Relaxed structures from a DFT study of interstitial Cl at the Cd core of the 30° Shockley partial in CdTe (F-43m)

They can include metastable forms and reference structures, such as a clean host or a free molecule. Learned potentials proposed many of the starting structures, and made any amorphous part.

The defect in the perfect supercell (Cd288ClTe288, charge +1), relaxed in r2SCAN:
577
Lattice="24.0947 -22.7167 0 24.0947 22.7167 0 0 0 18.5481" pbc="T T T"
Cd 29.439 -15.176 0.002
Te 29.42 -12.337 0.008
Cd 24.099 -11.354 0
Cd 32.097 -11.432 0.013
Te 32.058 -8.591 0.021
Te 24.091 -8.517 0.005
Cd 18.737 -7.571 -0.001
Cd 26.765 -7.576 0.012
Te 18.736 -4.733 0.003
Te 26.756 -4.736 0.015
Cd 21.411 -3.79 0.009
Cd 29.423 -3.784 0.025
Te 13.384 -0.95 -0.001
Te 21.418 -0.952 0.008
Te 29.447 -0.948 0.004
Cd 16.061 -0.009 0.004
Cd 24.091 -0.002 0.009
Te 16.064 2.831 0.007
Te 24.096 2.836 0.004
Cd 10.708 3.774 0.002
Cd 18.743 3.767 0.009
Te 10.707 6.616 0.007
Te 18.747 6.607 0.014
Cd 13.386 7.55 0.009
Cd 21.42 7.564 0.004
Te 13.385 10.397 0.018
Te 21.417 10.406 0.005
Cd 16.07 11.313 0.029
Cd 34.731 -7.723 0.063
Te 34.492 -4.876 0.125
Te 16.073 14.168 0.069
Cd 37.13 -4.363 0.555
Te 36.173 2.747 2.232
Cd 22.761 -18.935 2.304
Te 22.753 -16.098 2.308
Te 30.781 -16.107 2.322
Cd 25.431 -15.156 2.316
Cd 17.397 -15.142 2.302
Te 17.395 -12.305 2.307
Te 25.42 -12.318 2.321
Te 33.452 -12.333 2.337
Cd 12.044 -11.352 2.304
Cd 20.073 -11.359 2.314
Cd 28.096 -11.38 2.33
Te 12.043 -8.516 2.307
Te 20.072 -8.521 2.318
Te 28.083 -8.54 2.335
Cd 14.721 -7.571 2.312
Cd 22.749 -7.579 2.324
Te 6.685 -4.733 2.306
Te 14.72 -4.733 2.315
Te 22.747 -4.74 2.327
Cd 9.363 -3.788 2.309
Cd 17.398 -3.79 2.322
Cd 25.419 -3.79 2.336
Cd 41.483 -3.76 2.299
Te 1.333 -0.954 2.302
Te 17.401 -0.951 2.323
Te 25.432 -0.952 2.327
Te 33.423 -0.992 2.305
Te 9.367 -0.95 2.312
Te 41.471 -0.932 2.252
Cd 4.013 -0.008 2.306
Cd 12.045 -0.007 2.317
Cd 20.078 -0.009 2.327
Cd 28.104 -0.002 2.326
Cd 44.17 -0.003 2.286
Te 4.012 2.83 2.311
Te 12.046 2.833 2.321
Te 20.082 2.83 2.328
Te 28.108 2.835 2.315
Te 44.174 2.836 2.294
Cd 6.691 3.77 2.317
Cd 14.724 3.773 2.325
Cd 22.755 3.781 2.323
Cd 30.777 3.788 2.308
Cd 38.831 3.786 2.288
Te 14.724 6.615 2.329
Te 22.756 6.621 2.322
Te 30.786 6.624 2.302
Te 38.812 6.62 2.294
Cd 9.365 7.542 2.33
Cd 17.405 7.544 2.33
Cd 25.431 7.57 2.313
Cd 33.458 7.582 2.3
Te 17.41 10.387 2.344
Te 25.431 10.409 2.312
Te 33.462 10.416 2.301
Cd 12.039 11.295 2.347
Cd 20.083 11.347 2.325
Cd 28.107 11.357 2.304
Te 20.077 14.193 2.327
Te 28.105 14.196 2.305
Cd 22.758 15.143 2.311
Cd 30.782 15.146 2.303
Te 22.728 17.983 2.296
Cd 25.415 18.924 2.3
Te 36.118 -8.572 2.375
Cd 38.812 -7.717 2.429
Cd 30.757 -7.608 2.351
Te 30.674 -4.767 2.384
Cd 36.085 -0.098 2.358
Cd 33.313 -3.82 2.496
Te 38.852 -4.867 2.615
Te 24.092 -19.883 4.622
Cd 26.771 -18.939 4.629
Te 18.735 -16.093 4.618
Te 26.768 -16.1 4.634
Cd 29.445 -15.159 4.64
Cd 21.415 -15.148 4.625
Te 13.381 -12.308 4.619
Te 21.409 -12.311 4.631
Te 29.44 -12.319 4.647
Cd 16.058 -11.358 4.626
Cd 24.085 -11.368 4.639
Te 16.058 -8.521 4.63
Te 24.08 -8.529 4.645
Cd 10.704 -7.569 4.623
Cd 18.735 -7.576 4.637
Te 10.704 -4.732 4.626
Te 18.735 -4.738 4.64
Te 42.809 -4.729 4.625
Cd 5.341 -3.79 4.621
Cd 13.381 -3.788 4.632
Cd 21.412 -3.796 4.647
Te 5.349 -0.952 4.624
Te 21.419 -0.958 4.642
Te 29.441 -0.953 4.647
Te 37.504 -0.995 4.616
Te 45.5 -0.951 4.605
Te 13.385 -0.949 4.635
Cd 8.028 -0.008 4.63
Cd 16.062 -0.007 4.64
Cd 24.091 -0.006 4.646
Cd 32.111 -0.003 4.644
Cd 40.177 0.008 4.603
Te 8.029 2.831 4.635
Te 16.064 2.833 4.643
Te 24.095 2.833 4.64
Te 32.137 2.83 4.612
Te 40.158 2.838 4.607
Cd 34.826 3.746 4.558
Cd 10.707 3.769 4.641
Cd 18.741 3.774 4.645
Cd 26.767 3.784 4.634
Cd 42.841 3.79 4.613
Te 10.707 6.61 4.648
Te 26.77 6.621 4.629
Te 34.811 6.589 4.592
Cd 21.418 7.566 4.641
Cd 29.444 7.572 4.619
Cd 37.475 7.574 4.613
Te 21.417 10.407 4.644
Te 29.447 10.41 4.62
Cd 24.094 11.356 4.63
Cd 32.12 11.366 4.615
Te 24.089 14.197 4.629
Te 32.121 14.202 4.62
Cd 18.746 15.145 4.646
Cd 26.768 15.142 4.623
Te 26.756 17.981 4.618
Cd 21.404 18.926 4.625
Cd 24.089 22.712 4.616
Cd 32.115 -11.384 4.656
Te 32.106 -8.54 4.665
Cd 26.754 -7.586 4.657
Cd 34.778 -7.613 4.696
Te 34.767 -4.766 4.726
Te 26.726 -4.746 4.671
Cd 29.384 -3.789 4.715
Te 18.743 6.615 4.651
Cd 13.385 7.543 4.653
Te 13.386 10.385 4.667
Cd 16.074 11.29 4.677
Te 16.089 14.133 4.724
Cd 37.427 -3.822 4.859
Cd 22.759 -18.93 6.94
Te 22.754 -16.093 6.944
Cd 17.401 -15.141 6.938
Te 17.398 -12.305 6.943
Cd 12.041 -11.353 6.934
Te 12.042 -8.517 6.941
Cd 14.719 -7.572 6.946
Te 6.687 -4.731 6.936
Cd 9.365 -3.787 6.943
Te 1.334 -0.951 6.932
Te 9.369 -0.949 6.947
Te 41.496 -0.949 6.921
Cd 4.014 -0.004 6.941
Cd 36.133 -0.002 6.912
Cd 44.177 0.003 6.928
Te 4.015 2.835 6.946
Te 28.113 2.838 6.949
Te 36.145 2.832 6.902
Te 44.173 2.84 6.932
Cd 30.789 3.785 6.931
Cd 38.819 3.794 6.927
Te 30.788 6.621 6.931
Te 38.817 6.628 6.929
Cd 25.433 7.569 6.947
Cd 33.463 7.57 6.898
Te 25.435 10.408 6.945
Te 33.462 10.408 6.924
Cd 28.11 11.358 6.938
Te 28.108 14.196 6.938
Cd 30.783 15.149 6.936
Te 22.741 17.983 6.942
Cd 25.424 18.927 6.939
Te 30.787 -16.098 6.958
Cd 25.432 -15.149 6.951
Te 25.429 -12.31 6.956
Te 33.463 -12.316 6.972
Cd 20.075 -11.36 6.951
Cd 28.105 -11.367 6.965
Te 20.073 -8.522 6.956
Te 28.101 -8.527 6.972
Te 36.143 -8.535 6.999
Cd 22.749 -7.579 6.965
Cd 30.773 -7.583 6.986
Cd 38.819 -7.595 7.012
Te 14.718 -4.734 6.951
Te 22.741 -4.74 6.973
Te 30.771 -4.742 7.002
Cd 17.395 -3.791 6.957
Cd 25.41 -3.788 6.995
Cd 33.439 -3.79 7.045
Cd 41.499 -3.787 6.963
Te 17.4 -0.953 6.958
Te 25.429 -0.95 6.967
Te 33.462 -0.954 6.954
Cd 12.047 -0.006 6.954
Cd 20.079 -0.016 6.96
Cd 28.1 0.002 6.965
Te 12.049 2.833 6.959
Te 20.085 2.822 6.956
Cd 6.693 3.778 6.953
Cd 14.727 3.772 6.963
Cd 22.756 3.78 6.958
Te 14.729 6.612 6.971
Te 22.759 6.619 6.955
Cd 17.407 7.55 6.975
Cd 9.369 7.558 6.965
Te 17.412 10.391 6.999
Cd 12.044 11.337 6.981
Cd 20.083 11.355 6.962
Te 20.077 14.198 6.964
Cd 22.758 15.143 6.951
Te 38.826 -4.753 7.116
Te 37.487 -0.948 9.221
Te 45.518 -0.947 9.242
Cd 40.16 0.016 9.237
Te 40.162 2.85 9.242
Cd 34.784 3.826 9.195
Te 34.797 6.655 9.228
Cd 37.479 7.59 9.242
Cd 32.121 11.365 9.239
Te 26.774 17.982 9.25
Te 24.098 -19.877 9.256
Cd 26.777 -18.931 9.264
Te 18.743 -16.084 9.256
Te 26.774 -16.092 9.268
Cd 21.422 -15.14 9.263
Cd 29.45 -15.148 9.275
Te 13.383 -12.292 9.253
Te 21.418 -12.303 9.268
Te 29.45 -12.308 9.282
Cd 24.096 -11.359 9.275
Cd 32.125 -11.366 9.29
Cd 16.061 -11.35 9.259
Te 16.058 -8.514 9.265
Te 24.095 -8.52 9.282
Te 32.126 -8.523 9.299
Cd 10.703 -7.568 9.258
Cd 18.736 -7.571 9.272
Cd 26.769 -7.574 9.293
Cd 34.797 -7.577 9.312
Te 10.701 -4.731 9.263
Te 18.731 -4.734 9.278
Te 26.774 -4.735 9.301
Te 34.816 -4.735 9.342
Te 42.824 -4.732 9.287
Cd 5.356 -3.786 9.257
Cd 13.379 -3.789 9.268
Cd 21.405 -3.789 9.289
Cd 29.448 -3.789 9.327
Te 13.384 -0.951 9.272
Te 21.417 -0.951 9.282
Te 5.357 -0.948 9.256
Te 29.442 -0.95 9.282
Cd 0.009 0.001 9.252
Cd 8.035 -0.002 9.265
Cd 16.061 -0.011 9.277
Cd 24.09 0 9.284
Cd 32.11 0.003 9.268
Te 8.034 2.838 9.27
Te 16.065 2.828 9.281
Te 24.097 2.838 9.276
Te 32.124 2.84 9.252
Cd 10.711 3.781 9.276
Cd 18.748 3.752 9.277
Cd 26.771 3.787 9.267
Cd 42.843 3.797 9.25
Te 10.712 6.622 9.283
Te 18.76 6.589 9.273
Te 26.773 6.625 9.265
Cd 13.391 7.559 9.287
Cd 21.426 7.565 9.276
Cd 29.448 7.573 9.251
Te 13.392 10.403 9.296
Te 21.428 10.405 9.273
Te 29.448 10.411 9.255
Cd 16.061 11.363 9.304
Cd 24.104 11.353 9.265
Te 16.059 14.209 9.339
Te 24.101 14.193 9.261
Te 32.121 14.202 9.253
Cd 18.742 15.142 9.284
Cd 26.778 15.143 9.258
Cd 21.412 18.931 9.266
Cd 37.493 -3.786 9.442
Cd 36.093 0.098 11.445
Te 41.514 -0.936 11.544
Te 36.129 2.918 11.521
Cd 38.822 3.823 11.546
Cd 33.449 7.607 11.541
Cd 22.771 -18.921 11.574
Te 22.764 -16.084 11.58
Te 30.792 -16.089 11.593
Cd 17.408 -15.124 11.57
Cd 25.442 -15.14 11.587
Te 17.403 -12.289 11.578
Te 25.44 -12.301 11.593
Te 33.471 -12.303 11.608
Cd 28.116 -11.356 11.6
Cd 12.044 -11.342 11.569
Cd 20.082 -11.35 11.584
Te 12.043 -8.507 11.578
Te 20.078 -8.513 11.59
Te 28.12 -8.515 11.609
Te 36.157 -8.521 11.622
Cd 14.721 -7.566 11.583
Cd 22.754 -7.571 11.597
Cd 30.794 -7.568 11.617
Te 6.687 -4.734 11.579
Te 14.718 -4.729 11.588
Te 22.753 -4.733 11.603
Te 30.815 -4.727 11.64
Cd 9.365 -3.788 11.583
Cd 17.394 -3.787 11.596
Cd 25.425 -3.784 11.611
Cd 41.474 -3.777 11.597
Te 1.354 -0.946 11.564
Te 9.367 -0.949 11.585
Te 17.401 -0.949 11.597
Te 25.432 -0.946 11.602
Te 33.462 -0.939 11.586
Cd 4.03 0.003 11.575
Cd 12.045 -0.008 11.591
Cd 20.078 -0.009 11.601
Cd 28.104 0.005 11.598
Cd 44.195 0.013 11.558
Te 4.023 2.842 11.58
Te 12.047 2.831 11.594
Te 20.085 2.829 11.602
Te 28.109 2.842 11.587
Te 44.185 2.85 11.566
Cd 6.7 3.787 11.588
Cd 14.724 3.77 11.599
Cd 22.758 3.782 11.596
Cd 30.78 3.793 11.569
Te 14.726 6.611 11.605
Te 22.762 6.622 11.595
Te 30.786 6.63 11.571
Te 38.822 6.656 11.562
Cd 17.416 7.51 11.587
Cd 9.373 7.57 11.598
Cd 25.437 7.571 11.586
Te 17.438 10.348 11.567
Te 25.437 10.41 11.587
Te 33.458 10.438 11.563
Cd 12.056 11.348 11.612
Cd 20.096 11.35 11.593
Cd 28.114 11.357 11.577
Te 20.093 14.191 11.591
Te 28.11 14.196 11.579
Cd 22.77 15.138 11.58
Cd 30.787 15.144 11.576
Te 22.776 17.979 11.565
Cd 25.452 18.932 11.571
Cd 38.814 -7.516 11.652
Cd 33.494 -3.778 11.661
Te 38.785 -4.672 11.807
Te 37.484 -0.753 13.765
Cd 40.203 0.079 13.837
Cd 34.766 3.871 13.821
Te 16.133 14.048 13.835
Te 24.112 -19.868 13.89
Cd 26.789 -18.923 13.899
Te 18.753 -16.059 13.889
Te 26.782 -16.084 13.905
Cd 21.434 -15.126 13.897
Cd 29.459 -15.141 13.912
Te 13.385 -12.276 13.89
Te 21.423 -12.291 13.903
Te 29.458 -12.299 13.918
Cd 24.101 -11.352 13.909
Cd 32.132 -11.356 13.924
Cd 16.065 -11.34 13.895
Te 16.061 -8.505 13.902
Te 24.096 -8.514 13.915
Te 32.144 -8.509 13.938
Cd 10.705 -7.568 13.899
Cd 18.739 -7.566 13.908
Cd 26.769 -7.571 13.921
Cd 34.822 -7.587 13.931
Te 10.702 -4.73 13.902
Te 18.736 -4.729 13.913
Te 26.769 -4.731 13.928
Te 42.88 -4.733 13.875
Cd 5.352 -3.789 13.898
Cd 13.38 -3.787 13.908
Cd 21.413 -3.787 13.919
Cd 29.438 -3.783 13.937
Te 5.354 -0.95 13.898
Te 13.384 -0.949 13.91
Te 21.419 -0.95 13.92
Te 29.448 -0.943 13.918
Te 45.55 -0.941 13.863
Cd 0.037 0.011 13.882
Cd 8.031 -0.006 13.904
Cd 16.062 -0.008 13.915
Cd 24.092 0.001 13.919
Cd 32.116 0.012 13.902
Te 8.03 2.834 13.907
Te 16.065 2.832 13.917
Te 24.097 2.839 13.915
Te 32.123 2.85 13.89
Te 40.18 2.903 13.867
Cd 10.708 3.771 13.912
Cd 18.744 3.77 13.92
Cd 26.771 3.788 13.908
Cd 42.867 3.827 13.879
Te 10.704 6.612 13.915
Te 18.747 6.609 13.923
Te 26.775 6.626 13.906
Te 34.793 6.692 13.866
Cd 13.38 7.546 13.923
Cd 21.421 7.562 13.913
Cd 29.45 7.575 13.894
Cd 37.481 7.608 13.876
Te 13.382 10.389 13.932
Te 21.423 10.404 13.915
Te 29.45 10.413 13.897
Cd 16.093 11.213 13.884
Cd 24.1 11.354 13.906
Cd 32.125 11.365 13.893
Te 24.096 14.195 13.904
Te 32.123 14.202 13.897
Cd 18.758 15.14 13.911
Cd 26.775 15.143 13.898
Te 26.767 17.982 13.899
Cd 21.46 18.937 13.88
Te 34.853 -4.732 13.998
Cd 37.419 -3.556 14.115
Cl 39.45 -5.42 15.61
Cd 36.081 0.211 16.013
Te 41.577 -0.891 16.133
Cd 22.793 -18.907 16.209
Te 22.769 -16.073 16.216
Te 30.791 -16.095 16.23
Cd 17.417 -15.111 16.206
Cd 25.448 -15.136 16.223
Te 17.406 -12.279 16.215
Te 25.436 -12.298 16.229
Te 33.471 -12.312 16.241
Cd 28.112 -11.358 16.233
Cd 12.045 -11.347 16.214
Cd 20.086 -11.345 16.221
Te 12.044 -8.511 16.218
Te 20.079 -8.509 16.227
Te 28.108 -8.517 16.241
Cd 38.914 -7.938 16.189
Cd 14.722 -7.568 16.223
Cd 22.756 -7.569 16.233
Cd 30.779 -7.569 16.244
Te 6.687 -4.733 16.218
Te 14.72 -4.73 16.226
Te 22.752 -4.732 16.238
Cd 9.365 -3.788 16.222
Cd 17.397 -3.788 16.232
Cd 25.423 -3.784 16.242
Cd 33.448 -3.755 16.243
Cd 41.615 -3.731 16.198
Te 1.341 -0.948 16.212
Te 9.367 -0.949 16.223
Te 17.401 -0.95 16.234
Te 25.432 -0.946 16.238
Te 33.49 -0.922 16.218
Cd 4.021 -0.002 16.217
Cd 12.045 -0.007 16.229
Cd 20.078 -0.009 16.238
Cd 28.103 0.004 16.233
Cd 44.258 0.051 16.175
Te 4.019 2.837 16.22
Te 12.047 2.832 16.232
Te 20.083 2.83 16.238
Te 28.112 2.841 16.227
Te 44.205 2.878 16.197
Te 36.128 3.002 16.157
Cd 6.697 3.781 16.225
Cd 14.725 3.77 16.236
Cd 22.757 3.782 16.234
Cd 30.783 3.796 16.211
Cd 38.84 3.854 16.175
Te 14.726 6.612 16.24
Te 22.759 6.622 16.233
Te 30.789 6.63 16.215
Te 38.827 6.681 16.198
Cd 17.408 7.541 16.246
Cd 9.375 7.56 16.234
Cd 25.434 7.57 16.224
Cd 33.462 7.586 16.211
Te 25.434 10.409 16.224
Te 33.463 10.422 16.214
Cd 12.051 11.349 16.249
Cd 20.082 11.34 16.231
Cd 28.111 11.357 16.216
Te 20.083 14.186 16.228
Te 28.108 14.196 16.217
Cd 22.764 15.142 16.222
Cd 30.785 15.146 16.216
Te 22.748 17.983 16.221
Cd 25.432 18.93 16.218
Te 36.157 -8.506 16.274
Te 30.782 -4.726 16.261
Te 17.408 10.383 16.253
Te 38.359 -3.052 17.026
Te 37.529 -0.69 18.337
Cd 40.296 0.132 18.445
Te 24.093 -19.885 18.533
Cd 26.772 -18.944 18.539
Te 26.762 -16.106 18.544
Te 18.756 -16.049 18.528
Cd 21.439 -15.122 18.537
Te 13.384 -12.294 18.533
Te 21.421 -12.289 18.542
Cd 16.062 -11.349 18.537
Te 16.06 -8.513 18.541
Cd 10.705 -7.569 18.537
Te 42.784 -4.754 18.539
Te 10.703 -4.732 18.54
Cd 5.348 -3.788 18.536
Cd 13.381 -3.789 18.545
Te 5.351 -0.95 18.537
Te 45.508 -0.95 18.517
Cd 0.004 -0.008 18.531
Cd 8.03 -0.006 18.541
Cd 32.111 0.012 18.523
Te 8.03 2.834 18.545
Te 32.123 2.842 18.534
Te 40.2 2.94 18.496
Cd 26.769 3.786 18.545
Cd 34.785 3.808 18.526
Cd 42.895 3.843 18.52
Te 26.772 6.624 18.543
Te 34.803 6.639 18.532
Cd 29.446 7.574 18.534
Cd 37.481 7.589 18.527
Te 29.447 10.411 18.535
Cd 24.095 11.353 18.542
Cd 32.122 11.363 18.532
Te 24.092 14.194 18.542
Te 32.122 14.2 18.534
Cd 18.758 15.112 18.546
Cd 26.771 15.141 18.535
Te 26.763 17.98 18.536
Cd 21.389 18.928 18.525
